Relaxed crystal structures

Y3BiO7 (P-1), relaxed in r2SCAN:
{"group": "P-1", "cell": {"a": 6.487, "b": 6.497, "c": 7.643, "alpha": 89.69, "beta": 73.1, "gamma": 81.3}, "sites": [["Y", "2i", 0.0055, 0.538, 0.2484], ["Y", "2i", 0.4629, 0.271, 0.3827], ["Y", "2i", 0.4768, 0.2651, 0.887], ["Bi", "1a", 0, 0, 0], ["Bi", "1b", 0, 0, 0.5], ["O", "2i", 0.0712, 0.2964, 0.0145], ["O", "2i", 0.0759, 0.2996, 0.4517], ["O", "2i", 0.0987, 0.8791, 0.2246], ["O", "2i", 0.3292, 0.9259, 0.4635], ["O", "2i", 0.3484, 0.9328, 0.8794], ["O", "2i", 0.3516, 0.4436, 0.6671], ["O", "2i", 0.3624, 0.4545, 0.1555]]}

Y2MgPdO6 (P21/c), relaxed in r2SCAN:
{"group": "P2_1/n", "cell": {"a": 5.297, "b": 5.638, "c": 7.622, "beta": 89.74}, "sites": [["Y", "4e", 0.9795, 0.0723, 0.2509], ["Mg", "2b", 0.5, 0, 0], ["Pd", "2c", 0.5, 0, 0.5], ["O", "4e", 0.1167, 0.456, 0.2469], ["O", "4e", 0.6926, 0.3073, 0.0576], ["O", "4e", 0.1857, 0.1991, 0.94]]}

Y2MgNiO6 (P21/c), relaxed in r2SCAN:
{"group": "P2_1/n", "cell": {"a": 5.211, "b": 5.481, "c": 7.461, "beta": 89.78}, "sites": [["Y", "4e", 0.9833, 0.0668, 0.2508], ["Mg", "2b", 0.5, 0, 0], ["Ni", "2c", 0.5, 0, 0.5], ["O", "4e", 0.0978, 0.469, 0.2393], ["O", "4e", 0.708, 0.3103, 0.0483], ["O", "4e", 0.1848, 0.212, 0.947]]}

Y3AuO6 (Cmmm), relaxed in PBEsol:
{"group": "Cmmm", "cell": {"a": 7.484, "b": 10.582, "c": 3.564}, "sites": [["Y", "2a", 0, 0, 0], ["Y", "4f", 0.25, 0.25, 0.5], ["Au", "2b", 0.5, 0, 0], ["O", "4j", 0, 0.1363, 0.5], ["O", "8p", 0.198, 0.3759, 0]]}

Y3AuO6 (C2/m), relaxed in r2SCAN:
{"group": "C2/m", "cell": {"a": 12.459, "b": 3.61, "c": 6.444, "beta": 98.4}, "sites": [["Y", "2a", 0, 0, 0], ["Y", "4i", 0.2678, 0, 0.7622], ["Au", "2d", 0, 0.5, 0.5], ["O", "4i", 0.1757, 0, 0.0412], ["O", "4i", 0.3349, 0, 0.4193], ["O", "4i", 0.4631, 0, 0.7877]]}

LuY2CuO6 (P-1), relaxed in r2SCAN:
{"group": "P-1", "cell": {"a": 3.509, "b": 5.364, "c": 6.887, "alpha": 89.97, "beta": 101.87, "gamma": 91.62}, "sites": [["Lu", "1a", 0, 0, 0], ["Y", "2i", 0.3932, 0.4661, 0.7313], ["Cu", "1b", 0, 0, 0.5], ["O", "2i", 0.119, 0.8173, 0.2958], ["O", "2i", 0.1551, 0.2983, 0.3964], ["O", "2i", 0.4752, 0.7455, 0.973]]}

ErY2CuO6 (P-1), relaxed in r2SCAN:
{"group": "P-1", "cell": {"a": 3.542, "b": 5.376, "c": 6.85, "alpha": 90.6, "beta": 102.06, "gamma": 91.57}, "sites": [["Er", "1a", 0, 0, 0], ["Y", "2i", 0.3923, 0.467, 0.7309], ["Cu", "1b", 0, 0, 0.5], ["O", "2i", 0.1214, 0.8113, 0.2986], ["O", "2i", 0.1522, 0.2943, 0.392], ["O", "2i", 0.4779, 0.7446, 0.976]]}

Y3AgO6 (P-1), relaxed in r2SCAN:
{"group": "P-1", "cell": {"a": 3.565, "b": 5.535, "c": 7.016, "alpha": 90.11, "beta": 102.85, "gamma": 91.29}, "sites": [["Y", "1a", 0, 0, 0], ["Y", "2i", 0.3862, 0.4685, 0.7351], ["Ag", "1b", 0, 0, 0.5], ["O", "2i", 0.1296, 0.8002, 0.288], ["O", "2i", 0.1662, 0.3134, 0.3935], ["O", "2i", 0.4773, 0.7436, 0.9714]]}

ErY2CuO6 (C2/m), relaxed in r2SCAN:
{"group": "C2/m", "cell": {"a": 12.141, "b": 3.583, "c": 6.258, "beta": 97.15}, "sites": [["Er", "2a", 0, 0, 0], ["Y", "4i", 0.2685, 0, 0.7562], ["Cu", "2d", 0, 0.5, 0.5], ["O", "4i", 0.1765, 0, 0.0507], ["O", "4i", 0.3436, 0, 0.4229], ["O", "4i", 0.4718, 0, 0.7783]]}

ErY2CuO6 (P1), relaxed in r2SCAN:
{"group": "P1", "cell": {"a": 3.566, "b": 5.377, "c": 6.788, "alpha": 91.25, "beta": 102.42, "gamma": 91.54}, "sites": [["Y", "1a", 0, 0, 0], ["Er", "1a", 0.3926, 0.4705, 0.7359], ["Y", "1a", 0.6127, 0.535, 0.2759], ["Cu", "1a", 0.0032, 0.0057, 0.5062], ["O", "1a", 0.1272, 0.8102, 0.3074], ["O", "1a", 0.8762, 0.2051, 0.7025], ["O", "1a", 0.1556, 0.2968, 0.3957], ["O", "1a", 0.8554, 0.7147, 0.6217], ["O", "1a", 0.4819, 0.7434, 0.9826], ["O", "1a", 0.5215, 0.2598, 0.0238]]}
